Relaxed structures from a DFT study of interstitial H in amorphous In-Ga-Zn oxide (In:Ga:Zn = 3:1:1)

They can include metastable forms and reference structures, such as a clean host or a free molecule. Learned potentials proposed many of the starting structures, and made any amorphous part.

A periodic cell (Ga14HIn42O98Zn14, charge -1), relaxed in r2SCAN:
169
Lattice="12.9995 0 0 0 12.9995 0 0 0 12.9995" pbc="T T T"
O 5.08 5.524 0.107
O 2.44 2.45 0.2
O 12.551 2.351 0.238
In 1.701 11.334 0.448
In 0.845 4.101 0.459
O 8.116 6.689 0.471
In 9.095 4.554 0.641
O 8.679 9.416 0.599
O 8.947 12.432 0.655
O 9.722 2.53 0.781
Zn 3.806 1.178 0.938
In 12.784 8.832 0.871
O 11.392 10.762 1.026
Zn 6.936 8.501 1.058
O 3.604 10.436 1.079
Ga 5.278 11.263 1.117
In 5.604 3.826 1.159
O 2.434 4.952 1.466
O 0.324 6.929 1.593
O 3.23 7.716 1.647
O 10.953 7.909 1.588
Zn 4.875 6.635 1.741
O 4.887 12.875 1.823
O 0.991 12.983 1.78
In 11.431 2.38 1.957
O 7.44 4.247 2.03
O 12.436 4.373 2.104
O 0.918 10.154 2.071
O 6.545 10.343 2.054
Ga 9.001 0.063 2.347
O 4.468 2.471 2.337
Ga 11.617 6.183 2.283
In 9.921 9.746 2.313
O 9.903 5.351 2.415
Ga 1.936 6.532 2.388
O 10.819 0.453 2.621
In 12.313 11.881 2.606
O 6.386 7.472 2.704
O 7.709 1.23 2.941
In 8.252 6.503 2.919
O 4.753 5.098 2.993
In 2.854 9.589 2.962
In 3.01 3.837 3.212
O 8.91 11.475 3.428
In 5.577 0.959 3.515
O 9.109 8.315 3.643
In 8.024 3.224 3.683
In 1.783 0.413 3.753
O 1.437 2.518 3.84
O 11.405 10.361 3.788
O 11.104 2.947 3.943
O 1.531 5.377 3.895
O 2.167 7.917 4.015
O 11.769 6.52 4.111
In 7.058 10.71 4.058
O 2.333 11.325 4.163
In 12.925 3.998 4.254
Zn 5.946 8.14 4.474
O 4.433 9.526 4.471
O 3.677 0.76 4.642
O 7.631 5.29 4.635
O 0.008 12.618 4.617
O 6.138 2.786 4.723
O 5.869 12.232 4.69
In 5.491 4.929 4.941
In 0.585 6.917 5.023
In 10.777 8.3 4.997
Zn 10.232 11.442 4.965
Ga 10.46 1.981 5.338
O 3.53 4.059 5.432
O 8.741 2.524 5.486
O 7.027 9.309 5.545
In 0.635 10.589 5.471
In 4.026 11.549 5.482
O 12.754 8.719 5.638
O 5.071 6.872 5.73
O 10.301 0.182 5.908
In 3.372 8.261 5.917
In 3.26 2.12 6.205
O 0.083 4.872 6.239
O 9.936 9.967 6.16
Zn 8.591 5.497 6.337
Ga 6.935 2.339 6.367
O 11.858 2.339 6.49
O 9.824 7.122 6.459
O 2.458 10.087 6.539
In 12.676 0.386 6.682
O 1.802 0.686 6.721
O 1.854 7.005 6.687
Zn 8.411 8.682 6.704
O 7.328 0.671 7.091
In 2.489 5.035 7.128
O 12.527 11.357 7.086
Ga 9.102 0.292 7.346
O 5.099 2.083 7.266
O 7.193 3.967 7.262
Ga 11.828 4.046 7.346
O 10.036 4.498 7.423
O 4.408 11.773 7.534
O 7.63 6.966 7.677
In 5.647 6.885 7.929
H 11.978 8.66 7.94
O 2.277 3.127 8.033
O 4.438 5.224 7.983
In 10.92 10.366 8.035
O 4.082 8.309 8.136
In 5.545 0.319 8.345
In 0.216 7.411 8.29
O 9.439 11.869 8.437
Zn 5.46 3.715 8.462
In 3.066 10.339 8.546
In 9.7 6.841 8.612
O 9.364 9.001 8.632
O 9.533 1.567 8.663
O 12.73 0.695 8.835
In 1.935 1.071 8.79
In 8.661 3.494 8.823
O 1.613 5.918 8.965
O 12.371 3.706 9.074
O 11.619 6.51 9.371
Zn 2.834 7.396 9.413
O 1.449 8.838 9.366
O 1.948 11.969 9.395
Zn 11.42 1.89 9.544
O 6.691 2.877 9.69
O 3.979 0.914 9.801
Zn 0.073 12.061 9.849
O 6.697 12.424 9.817
In 1.359 4.071 9.928
O 9.038 5.249 9.885
O 6.675 9.473 10.045
O 11.847 10.63 10.007
Ga 8.503 9.378 10.182
In 8.786 12.831 10.188
O 5.914 6.289 10.346
O 4.135 10.574 10.495
O 1.549 2.016 10.655
O 3.467 4.29 10.709
Ga 5.906 11.026 10.678
In 11.357 4.894 10.751
Zn 0.187 9.262 10.784
Zn 3.277 12.29 10.8
O 10.455 2.964 10.859
Zn 5.613 8.155 10.938
O 8.827 7.755 10.956
O 3.599 7.315 11.165
O 10.634 0.215 11.304
O 8.96 10.868 11.25
In 3.594 2.338 11.357
Ga 4.426 5.655 11.414
In 7.721 5.978 11.377
Ga 6.891 2.544 11.475
O 8.178 1.277 11.58
O 0.338 4.796 11.595
O 11.69 8.895 12.037
In 11.159 11.247 11.995
O 0.218 12.125 12.008
Ga 9.911 1.737 12.136
O 7.533 4.088 12.256
O 1.448 9.421 12.403
O 5.355 2.344 12.523
O 10.509 5.648 12.496
O 6.275 11.331 12.495
In 0.937 1.041 12.555
O 2.89 12.889 12.554
In 9.976 7.702 12.718
O 5.47 8.522 12.801
In 3.38 8.674 12.768
Ga 8.058 11.052 12.975

A periodic cell (Ga14HIn42O98Zn14, charge -1), relaxed in HSE06:
169
Lattice="12.9995 0 0 0 12.9995 0 0 0 12.9995" pbc="T T T"
O 5.057 5.498 0.129
O 2.466 2.428 0.164
O 12.606 2.315 0.293
In 0.835 4.075 0.456
O 8.121 6.692 0.493
In 1.691 11.321 0.47
In 9.09 4.565 0.648
O 8.673 9.427 0.621
O 8.893 12.445 0.662
O 9.753 2.556 0.756
Zn 3.818 1.161 0.915
In 12.776 8.834 0.883
O 11.383 10.778 1.024
Zn 6.932 8.502 1.08
O 3.588 10.415 1.113
Ga 5.266 11.239 1.117
In 5.594 3.807 1.155
O 2.406 4.916 1.468
O 0.317 6.936 1.598
O 10.955 7.911 1.586
O 3.22 7.686 1.675
Zn 4.881 6.619 1.756
O 4.895 12.863 1.806
O 0.991 12.953 1.812
In 11.423 2.376 1.957
O 7.431 4.207 2.007
O 12.427 4.379 2.098
O 0.909 10.14 2.075
O 6.51 10.325 2.078
O 4.468 2.461 2.326
Ga 11.615 6.187 2.296
In 9.92 9.751 2.316
Ga 8.979 0.056 2.351
O 9.896 5.358 2.415
Ga 1.921 6.503 2.373
O 10.796 0.453 2.608
In 12.292 11.894 2.607
O 6.391 7.455 2.722
O 7.681 1.219 2.944
In 8.262 6.516 2.924
O 4.741 5.075 2.999
In 2.826 9.583 2.987
In 3.014 3.824 3.209
O 8.885 11.474 3.431
In 5.554 0.947 3.501
O 9.139 8.307 3.64
In 7.968 3.209 3.671
In 1.769 0.407 3.767
O 1.457 2.517 3.831
O 11.374 10.391 3.767
O 1.539 5.383 3.887
O 11.179 2.899 3.952
O 2.174 7.921 4.046
O 11.777 6.537 4.112
In 7.041 10.729 4.053
In 12.953 3.993 4.231
O 2.322 11.32 4.19
Zn 5.922 8.152 4.48
O 4.407 9.528 4.494
O 3.659 0.761 4.641
O 7.608 5.286 4.614
O 0.008 12.62 4.637
O 6.117 2.778 4.725
O 5.844 12.233 4.678
In 5.479 4.937 4.931
In 0.587 6.917 5.02
In 10.787 8.306 4.997
Zn 10.209 11.44 4.969
Ga 10.455 1.974 5.33
O 8.74 2.532 5.444
O 3.534 4.061 5.446
O 7.038 9.32 5.515
In 0.639 10.602 5.5
In 4.022 11.539 5.476
O 12.763 8.744 5.561
O 5.052 6.871 5.728
O 10.268 0.182 5.904
In 3.344 8.259 5.926
In 3.271 2.124 6.201
O 0.061 4.847 6.198
O 9.953 9.961 6.174
Zn 8.581 5.496 6.313
Ga 6.936 2.33 6.353
O 9.813 7.126 6.44
O 11.809 2.31 6.534
O 2.449 10.082 6.563
In 12.683 0.393 6.691
O 1.797 0.729 6.732
O 1.838 6.981 6.689
Zn 8.414 8.685 6.688
O 7.331 0.676 7.092
O 12.515 11.369 7.095
O 7.2 3.953 7.239
In 2.526 5.044 7.153
O 5.099 2.07 7.266
Ga 11.824 4.043 7.321
Ga 9.104 0.303 7.36
O 10.036 4.513 7.405
O 4.409 11.78 7.514
O 7.621 6.978 7.665
In 5.646 6.909 7.904
H 12.014 8.617 7.859
O 2.294 3.147 8.043
O 4.465 5.242 7.991
In 10.918 10.372 8.043
O 4.08 8.307 8.13
In 5.545 0.308 8.335
In 0.233 7.4 8.325
Zn 5.476 3.713 8.439
In 3.078 10.356 8.543
O 9.448 11.886 8.451
In 9.725 6.832 8.57
O 9.527 1.59 8.662
O 9.393 8.987 8.65
O 12.743 0.703 8.835
In 1.94 1.087 8.791
In 8.659 3.512 8.792
O 1.631 5.923 8.978
O 12.379 3.735 9.051
O 11.619 6.517 9.378
Zn 2.846 7.414 9.442
O 1.45 8.833 9.383
O 1.954 11.983 9.38
Zn 11.43 1.923 9.501
O 6.715 2.922 9.687
O 3.984 0.929 9.8
O 9.045 5.262 9.845
Zn 0.078 12.065 9.84
O 6.704 12.43 9.807
In 1.358 4.079 9.928
O 11.859 10.626 10.006
O 6.686 9.471 10.061
Ga 8.513 9.368 10.187
In 8.792 12.826 10.201
O 5.934 6.302 10.393
O 4.155 10.609 10.45
O 1.559 2.024 10.647
O 3.467 4.308 10.717
In 11.359 4.903 10.747
Ga 5.921 11.03 10.67
Zn 0.197 9.264 10.809
Zn 3.276 12.304 10.793
O 10.508 2.965 10.864
O 8.817 7.77 10.997
Zn 5.634 8.158 10.985
O 3.605 7.317 11.194
O 10.618 0.197 11.326
In 3.607 2.363 11.336
O 8.961 10.863 11.252
Ga 4.442 5.66 11.427
In 7.764 5.975 11.361
Ga 6.91 2.571 11.463
O 8.191 1.301 11.554
O 0.327 4.768 11.598
In 11.175 11.245 11.994
O 0.225 12.122 12.014
Ga 9.919 1.749 12.118
O 11.69 8.904 12.057
O 7.568 4.106 12.237
O 1.456 9.412 12.428
In 0.963 1.029 12.536
O 5.37 2.366 12.495
O 10.464 5.656 12.46
O 6.271 11.304 12.495
O 2.875 12.85 12.563
In 9.97 7.705 12.736
O 5.446 8.525 12.839
In 3.364 8.643 12.813
Ga 8.059 11.049 12.968

A periodic cell (Ga14HIn42O98Zn14, charge -1), relaxed in r2SCAN:
169
Lattice="12.9995 0 0 0 12.9995 0 0 0 12.9995" pbc="T T T"
O 12.506 2.351 0.111
O 5.023 5.561 0.112
O 2.414 2.438 0.164
In 0.793 4.066 0.367
In 1.701 11.342 0.424
In 9.123 4.554 0.617
O 8.131 6.625 0.556
O 8.899 12.409 0.622
O 9.777 2.551 0.7
O 8.665 9.395 0.679
In 12.751 8.859 0.831
Zn 3.808 1.213 0.916
In 5.616 3.856 1.112
Zn 6.916 8.552 1.128
O 3.591 10.428 1.089
O 11.36 10.711 1.087
Ga 5.261 11.281 1.129
O 2.433 4.86 1.35
O 0.266 6.883 1.354
O 10.944 7.89 1.564
O 0.969 0.036 1.747
Zn 4.859 6.68 1.745
O 3.107 7.734 1.829
O 4.891 12.911 1.798
In 11.476 2.284 1.879
O 7.464 4.184 1.983
O 0.892 10.199 2.023
O 12.473 4.378 2.105
Ga 1.826 6.4 2.128
O 6.503 10.363 2.097
Ga 11.617 6.18 2.246
O 4.483 2.513 2.305
Ga 9.045 12.971 2.323
O 9.94 5.307 2.436
In 9.972 9.659 2.399
O 10.854 0.34 2.469
In 12.351 11.84 2.622
O 6.382 7.47 2.715
In 8.248 6.463 2.888
O 7.77 1.134 2.983
O 4.771 5.134 2.973
In 2.783 9.659 3.003
In 3.041 3.896 3.213
O 9.012 11.388 3.447
In 5.577 0.996 3.491
In 8.045 3.154 3.619
In 1.782 0.516 3.707
O 9.124 8.242 3.683
O 1.464 2.635 3.846
O 1.609 5.617 3.797
O 11.319 2.632 3.861
O 11.884 6.732 4.02
O 11.608 10.255 3.963
In 7.08 10.798 4.056
O 2.409 11.475 4.082
In 12.883 4.052 4.271
Zn 5.916 8.183 4.446
O 4.354 9.462 4.439
O 1.543 8.753 4.468
O 3.686 0.871 4.62
O 7.658 5.218 4.573
O 0.048 12.647 4.58
O 6.194 2.782 4.701
O 5.834 12.271 4.668
In 5.535 4.993 4.923
Zn 10.321 11.32 5.041
In 0.629 6.962 5.114
In 10.676 8.088 5.161
Ga 10.528 1.918 5.309
In 0.65 10.487 5.33
O 3.602 4.104 5.398
H 11.33 4.512 5.417
O 8.87 2.682 5.464
O 6.958 9.393 5.506
In 3.971 11.722 5.502
O 5.146 6.929 5.774
O 10.247 0.124 5.856
In 3.401 8.456 6.03
In 3.3 2.18 6.214
Zn 8.821 5.018 6.159
O 9.874 9.828 6.21
O 0.463 4.861 6.311
Ga 6.97 2.385 6.357
O 9.443 6.933 6.403
O 12.411 8.151 6.478
In 12.761 0.309 6.641
O 11.856 2.23 6.558
O 2.077 7.032 6.615
O 2.486 10.315 6.581
O 1.872 0.678 6.704
Zn 8.252 8.671 6.685
O 12.456 11.24 6.891
O 7.353 0.71 7.04
Ga 11.893 4.069 7.137
In 2.566 5.058 7.112
Ga 9.101 0.264 7.319
O 5.159 2.163 7.252
O 7.305 3.983 7.281
O 4.481 11.906 7.541
O 10.096 4.48 7.584
O 2.394 3.114 8.046
O 4.516 5.268 7.986
In 5.634 6.982 7.968
In 10.911 10.399 8.033
O 7.526 7.572 8.149
In 0.178 7.279 8.207
O 4.052 8.442 8.198
In 5.61 0.437 8.381
O 9.364 11.814 8.402
Zn 5.535 3.774 8.462
In 9.577 6.768 8.523
In 3.17 10.483 8.546
O 9.56 1.504 8.647
O 12.762 0.644 8.783
In 1.967 1.079 8.77
O 9.705 8.918 8.83
In 8.726 3.442 8.938
O 12.415 3.766 8.941
O 1.664 5.94 8.933
Zn 11.481 1.973 9.321
O 11.548 6.602 9.304
O 1.237 8.786 9.278
Zn 2.748 7.516 9.437
O 1.967 12 9.433
O 6.701 2.835 9.676
O 4.005 0.958 9.812
In 1.359 4.081 9.857
O 8.944 5.29 9.902
Zn 0.095 12.096 9.928
O 6.728 12.507 9.854
O 11.86 10.666 9.959
Ga 8.512 9.329 10.125
O 6.686 9.545 10.079
In 8.836 12.816 10.189
O 5.841 6.353 10.394
O 4.167 10.639 10.496
O 1.534 2.022 10.625
O 10.45 3 10.699
O 3.424 4.338 10.718
In 11.353 4.947 10.656
Zn 0.091 9.214 10.741
Ga 5.937 11.096 10.684
Zn 3.322 12.349 10.815
Zn 5.661 8.225 11.01
O 8.628 7.804 11.11
O 3.506 7.372 11.198
O 8.972 10.839 11.246
O 10.664 0.202 11.304
In 3.577 2.39 11.335
Ga 4.353 5.723 11.418
In 7.641 5.982 11.411
O 8.242 1.326 11.532
Ga 6.89 2.522 11.475
O 0.311 4.808 11.516
Ga 9.991 1.786 12.044
O 11.615 8.952 12.019
In 11.122 11.223 12.014
O 0.189 12.107 12.024
O 7.491 4.085 12.261
O 10.507 5.659 12.436
O 1.414 9.409 12.391
In 0.935 1.027 12.526
O 5.341 2.339 12.502
O 6.27 11.288 12.518
O 2.885 12.886 12.564
In 9.925 7.702 12.723
In 3.329 8.657 12.844
O 5.415 8.446 12.898
Ga 8.066 10.995 12.96

A periodic cell (Ga14HIn42O98Zn14, charge -1), relaxed in HSE06:
169
Lattice="12.9995 0 0 0 12.9995 0 0 0 12.9995" pbc="T T T"
O 5.415 8.43 0.011
O 2.445 2.412 0.126
O 12.544 2.275 0.164
O 4.983 5.517 0.17
In 0.818 3.98 0.358
In 1.72 11.287 0.401
O 9.778 2.628 0.606
O 8.943 12.414 0.63
In 9.069 4.596 0.681
O 8.112 6.677 0.714
O 8.673 9.447 0.729
In 12.756 8.855 0.786
Zn 3.86 1.203 0.875
In 5.719 3.836 1.066
O 3.588 10.386 1.128
O 11.409 10.734 1.091
Zn 6.935 8.576 1.245
Ga 5.245 11.258 1.153
O 2.391 4.82 1.386
O 0.246 6.87 1.402
O 10.957 7.933 1.532
O 1.069 12.957 1.723
Zn 4.899 6.681 1.767
O 4.87 12.889 1.81
In 11.374 2.314 1.867
O 3.095 7.704 1.868
O 7.505 4.096 2.032
O 12.434 4.294 2.018
O 0.89 10.16 2.012
Ga 1.825 6.376 2.138
O 6.524 10.403 2.127
O 4.565 2.519 2.249
Ga 11.62 6.263 2.293
Ga 9.108 12.98 2.332
O 10.928 0.337 2.373
O 9.985 5.404 2.391
In 10.032 9.705 2.406
In 12.426 11.852 2.656
O 6.383 7.485 2.807
In 8.284 6.519 2.94
O 7.766 1.056 2.991
O 4.808 5.158 3.022
In 2.713 9.649 3.045
In 3.179 3.88 3.176
In 5.605 1.001 3.471
O 9.093 11.408 3.471
O 10.348 2.694 3.625
In 8.198 3.055 3.643
In 1.821 0.47 3.688
O 1.592 2.616 3.711
O 9.184 8.299 3.694
O 1.582 5.549 3.808
In 0.095 3.966 4.01
O 11.881 6.858 4.025
O 11.686 10.296 4.01
In 7.146 10.884 4.047
O 2.284 11.433 4.183
O 12.935 0.035 4.443
Zn 5.887 8.239 4.498
O 1.581 8.625 4.487
O 4.3 9.497 4.496
O 3.694 0.863 4.589
O 7.711 5.219 4.555
O 5.816 12.271 4.643
O 6.217 2.779 4.676
H 11.731 4.412 4.883
In 5.608 5.001 4.933
In 0.602 6.862 5.146
Zn 10.42 11.357 5.096
In 10.706 8.158 5.183
Ga 10.448 1.966 5.288
O 3.643 4.116 5.436
In 3.966 11.652 5.436
O 6.977 9.471 5.468
In 0.565 10.134 5.565
O 8.761 2.58 5.657
O 5.202 6.938 5.843
O 10.263 0.169 5.884
In 3.406 8.392 6.062
In 3.335 2.178 6.187
Zn 8.777 5.043 6.16
Ga 6.952 2.364 6.343
O 11.933 2.355 6.321
O 9.89 9.849 6.259
O 9.477 6.962 6.391
O 12.507 8.305 6.441
In 12.781 0.364 6.529
O 2.148 6.897 6.546
Zn 8.237 8.722 6.641
O 2.446 10.203 6.645
O 1.875 0.737 6.686
O 0.053 5.357 6.715
O 12.374 11.307 6.799
O 7.306 0.679 7.07
In 2.769 5.083 7.246
Ga 9.067 0.274 7.3
O 5.15 2.16 7.266
O 7.264 4.006 7.255
Ga 11.919 4.028 7.27
O 10.123 4.393 7.421
O 4.486 11.879 7.455
O 2.346 3.158 7.986
O 4.639 5.32 8.109
In 0.158 7.041 8.126
In 5.66 7.078 8.081
O 7.559 7.675 8.145
In 10.896 10.452 8.066
O 4.008 8.424 8.246
In 5.582 0.396 8.345
O 9.316 11.816 8.393
Zn 5.605 3.768 8.465
In 9.604 6.838 8.47
In 3.253 10.508 8.52
O 9.56 1.483 8.634
O 12.749 0.634 8.696
In 1.932 1.111 8.737
In 8.742 3.414 8.807
O 12.416 3.654 9.025
O 1.754 5.892 8.983
O 9.804 8.914 8.96
O 11.512 6.524 9.3
O 1.044 8.607 9.257
Zn 11.453 1.868 9.413
O 1.976 12.009 9.355
Zn 2.664 7.562 9.566
O 6.785 2.863 9.675
O 8.889 5.297 9.669
O 3.984 0.98 9.753
In 1.367 4.083 9.907
Zn 0.126 12.087 9.89
O 6.69 12.528 9.86
O 11.84 10.71 9.958
Ga 8.521 9.366 10.133
O 6.7 9.592 10.07
In 8.801 12.808 10.175
O 5.9 6.398 10.504
O 4.165 10.704 10.454
O 1.542 2.017 10.609
O 10.37 3.019 10.664
O 3.456 4.33 10.742
In 11.329 4.91 10.652
Zn 12.904 9.098 10.661
Ga 5.924 11.109 10.698
Zn 3.284 12.386 10.767
O 10.66 0.24 11.247
O 8.364 7.892 11.245
In 3.593 2.385 11.303
In 7.798 5.861 11.301
O 3.362 7.266 11.319
Zn 6.11 8.199 11.275
O 8.979 10.866 11.265
O 8.213 1.278 11.547
Ga 6.901 2.507 11.456
Ga 4.379 5.739 11.454
O 0.246 4.77 11.551
Ga 9.942 1.796 12.006
O 11.531 8.952 12.02
In 11.137 11.278 12.031
O 0.201 12.101 11.997
O 10.13 5.708 12.188
O 7.451 4.084 12.287
O 1.412 9.373 12.404
O 5.353 2.307 12.463
O 6.267 11.263 12.536
O 2.893 12.845 12.544
In 0.971 0.979 12.564
In 9.808 7.756 12.78
In 3.329 8.602 12.879
Ga 8.067 11.028 12.979

A periodic cell (Ga14HIn42O98Zn14, charge -1), relaxed in r2SCAN:
169
Lattice="12.9995 0 0 0 12.9995 0 0 0 12.9995" pbc="T T T"
O 12.522 2.389 0.148
O 5.123 5.551 0.074
O 2.429 2.474 0.163
In 0.886 4.03 0.448
In 1.7 11.367 0.422
O 8.141 6.603 0.516
In 9.136 4.58 0.6
O 8.973 12.453 0.637
O 9.773 2.571 0.724
O 8.655 9.434 0.692
In 12.739 8.921 0.79
Zn 3.807 1.228 0.929
In 5.644 3.852 1.109
O 3.604 10.463 1.079
O 11.362 10.805 1.116
Ga 5.264 11.315 1.109
Zn 6.886 8.643 1.155
O 2.469 4.958 1.385
O 0.286 6.947 1.386
O 10.953 7.931 1.554
O 0.973 0.055 1.704
Zn 4.846 6.667 1.708
O 3.155 7.777 1.843
O 4.894 12.931 1.8
In 11.464 2.384 1.932
O 7.487 4.204 1.976
O 12.482 4.42 2.038
O 0.871 10.225 2.033
O 6.517 10.43 2.094
Ga 11.624 6.23 2.237
Ga 1.844 6.494 2.204
O 4.497 2.535 2.299
Ga 9.045 0.01 2.355
O 9.951 5.352 2.389
In 9.986 9.712 2.402
O 10.82 0.483 2.59
O 6.389 7.484 2.663
In 12.352 11.918 2.675
In 8.243 6.469 2.86
O 7.731 1.15 2.976
O 4.81 5.151 2.984
In 2.743 9.704 2.989
In 3.081 3.938 3.209
In 5.562 1.009 3.496
O 9.004 11.419 3.459
In 8.036 3.167 3.617
In 1.75 0.553 3.681
O 1.464 2.685 3.69
O 9.16 8.237 3.659
O 1.612 5.636 3.848
O 11.191 2.966 3.912
O 11.615 10.314 3.947
O 11.868 6.49 4.086
In 7.049 10.881 4.068
O 2.23 11.476 4.132
In 12.963 4.131 4.153
Zn 5.914 8.224 4.375
O 1.672 8.564 4.428
O 4.379 9.576 4.37
O 12.897 0.039 4.474
O 3.652 0.879 4.561
O 7.665 5.228 4.561
O 6.182 2.803 4.714
O 5.775 12.309 4.716
In 5.538 5.015 4.95
In 10.687 8.075 5.117
Zn 10.343 11.312 5.078
Ga 10.544 1.895 5.235
In 0.571 6.9 5.284
O 8.864 2.649 5.446
O 3.582 4.097 5.41
O 6.959 9.407 5.445
In 0.562 10.156 5.447
In 3.87 11.688 5.488
O 5.17 6.966 5.72
O 10.211 0.136 5.817
In 3.445 8.432 5.893
In 3.345 2.152 6.182
O 0.13 4.813 6.183
Zn 8.796 5.008 6.15
O 12.451 8.426 6.202
O 9.831 9.805 6.22
Ga 7.003 2.361 6.339
O 9.476 6.904 6.379
O 11.846 2.239 6.508
O 2.452 10.235 6.549
In 12.801 0.323 6.576
O 2.18 6.924 6.621
Zn 8.224 8.651 6.611
O 1.911 0.676 6.681
O 12.374 11.29 6.77
O 7.356 0.684 7.027
O 5.174 2.156 7.249
In 2.659 5.016 7.188
Ga 9.105 0.229 7.297
Ga 11.918 3.934 7.3
O 7.36 3.95 7.282
O 10.147 4.446 7.51
O 4.405 11.881 7.525
O 4.628 5.236 7.907
O 2.333 3.106 7.993
In 5.586 7.058 8.013
O 4.018 8.436 8.044
In 10.942 10.348 7.992
O 7.526 7.567 8.093
In 5.587 0.378 8.317
O 9.372 11.776 8.384
Zn 5.596 3.749 8.47
In 9.537 6.769 8.48
Zn 2.133 7.644 8.499
O 9.552 1.467 8.645
In 3.108 10.433 8.58
O 12.777 0.632 8.738
In 1.998 1.036 8.748
H 12.262 6.412 8.813
In 8.75 3.424 8.922
O 9.82 8.849 8.923
O 1.561 5.876 9.044
O 12.39 3.657 9.078
O 1.492 9.192 9.305
O 11.485 6.478 9.387
Zn 11.428 1.782 9.465
O 1.994 12.054 9.451
O 6.758 2.852 9.691
O 4.03 0.967 9.784
In 1.401 3.948 9.825
O 6.722 12.559 9.833
O 8.922 5.307 9.875
O 6.759 9.659 9.949
O 11.852 10.7 9.912
Zn 0.136 12.083 9.911
Ga 8.576 9.393 10.105
In 8.822 12.816 10.149
O 5.736 6.48 10.416
O 4.202 10.656 10.523
O 1.554 1.98 10.625
Zn 0.027 9.241 10.585
O 10.347 2.946 10.73
O 3.489 4.283 10.665
In 11.293 4.811 10.721
Ga 5.952 11.139 10.666
Zn 3.349 12.35 10.823
In 0.964 6.857 11.079
Zn 6.068 8.304 11.094
O 10.681 0.251 11.249
O 8.392 7.888 11.17
In 3.612 2.351 11.338
O 8.995 10.886 11.252
Ga 4.285 5.741 11.438
In 7.569 5.933 11.398
Ga 6.894 2.484 11.477
O 0.388 4.806 11.546
O 8.197 1.24 11.584
O 3.027 7.059 11.581
O 11.507 9.052 12.014
In 11.137 11.267 12.016
O 0.181 12.139 12
Ga 9.913 1.727 12.111
O 7.54 4.044 12.238
O 10.523 5.704 12.411
O 1.417 9.475 12.419
O 5.36 2.321 12.516
O 6.307 11.313 12.508
In 0.928 1.037 12.551
O 2.894 12.936 12.559
In 9.862 7.75 12.714
In 3.354 8.702 12.813
O 5.43 8.471 12.853
Ga 8.098 11.057 12.971
